Relaxed crystal structures

Li2Pt3 (P4332), relaxed in r2SCAN:
{"group": "P4_332", "cell": {"a": 6.458}, "sites": [["Li", "8c", 0.3093, 0.3093, 0.3093], ["Pt", "12d", 0.125, 0.3023, 0.9477]]}

Pt3Ag2 (Cmcm), relaxed in r2SCAN:
{"group": "Cmcm", "cell": {"a": 2.768, "b": 9.492, "c": 24.343}, "sites": [["Pt", "4a", 0, 0, 0], ["Ag", "8f", 0, 0.2698, 0.0499], ["Pt", "8f", 0, 0.5389, 0.098], ["Ag", "8f", 0, 0.8067, 0.15], ["Pt", "8f", 0, 0.0743, 0.1961], ["Pt", "4c", 0, 0.3449, 0.25]]}

Pt3Ag2 (Cmc21), relaxed in r2SCAN:
{"group": "Cmc2_1", "cell": {"a": 2.773, "b": 9.482, "c": 24.349}, "sites": [["Ag", "4a", 0, 0.3514, 0.25], ["Pt", "4a", 0, 0.0825, 0.1943], ["Pt", "4a", 0, 0.809, 0.1504], ["Pt", "4a", 0, 0.5311, 0.0984], ["Ag", "4a", 0, 0.2624, 0.0505], ["Pt", "4a", 0, -0.0063, -0.0005], ["Ag", "4a", 0, 0.7244, 0.9507], ["Pt", "4a", 0, 0.4553, 0.9016], ["Ag", "4a", 0, 0.1866, 0.8504], ["Pt", "4a", 0, 0.9182, 0.8047]]}

Pt3Ag2 (Cmcm), relaxed in r2SCAN:
{"group": "Cmcm", "cell": {"a": 2.769, "b": 9.497, "c": 48.372}, "sites": [["Pt", "4a", 0, 0, 0], ["Ag", "8f", 0, 0.2695, 0.0249], ["Pt", "8f", 0, 0.5391, 0.0498], ["Ag", "8f", 0, 0.8084, 0.0746], ["Pt", "8f", 0, 0.0779, 0.0996], ["Ag", "8f", 0, 0.3472, 0.1244], ["Pt", "8f", 0, 0.6165, 0.1491], ["Ag", "8f", 0, 0.8844, 0.1739], ["Pt", "8f", 0, 0.154, 0.1996], ["Pt", "8f", 0, 0.4281, 0.223], ["Pt", "4c", 0, 0.6994, 0.25]]}

Pt3Au2 (Cmcm), relaxed in r2SCAN:
{"group": "Cmcm", "cell": {"a": 2.807, "b": 9.297, "c": 49.714}, "sites": [["Pt", "4a", 0, 0, 0], ["Pt", "8f", 0, 0.277, 0.0235], ["Pt", "8f", 0, 0.5534, 0.0473], ["Pt", "8f", 0, 0.8278, 0.0709], ["Pt", "8f", 0, 0.1006, 0.0948], ["Au", "8f", 0, 0.3711, 0.1205], ["Au", "8f", 0, 0.6389, 0.146], ["Au", "8f", 0, 0.9069, 0.1731], ["Au", "8f", 0, 0.1749, 0.1995], ["Pt", "8f", 0, 0.4464, 0.2237], ["Pt", "4c", 0, 0.7199, 0.25]]}
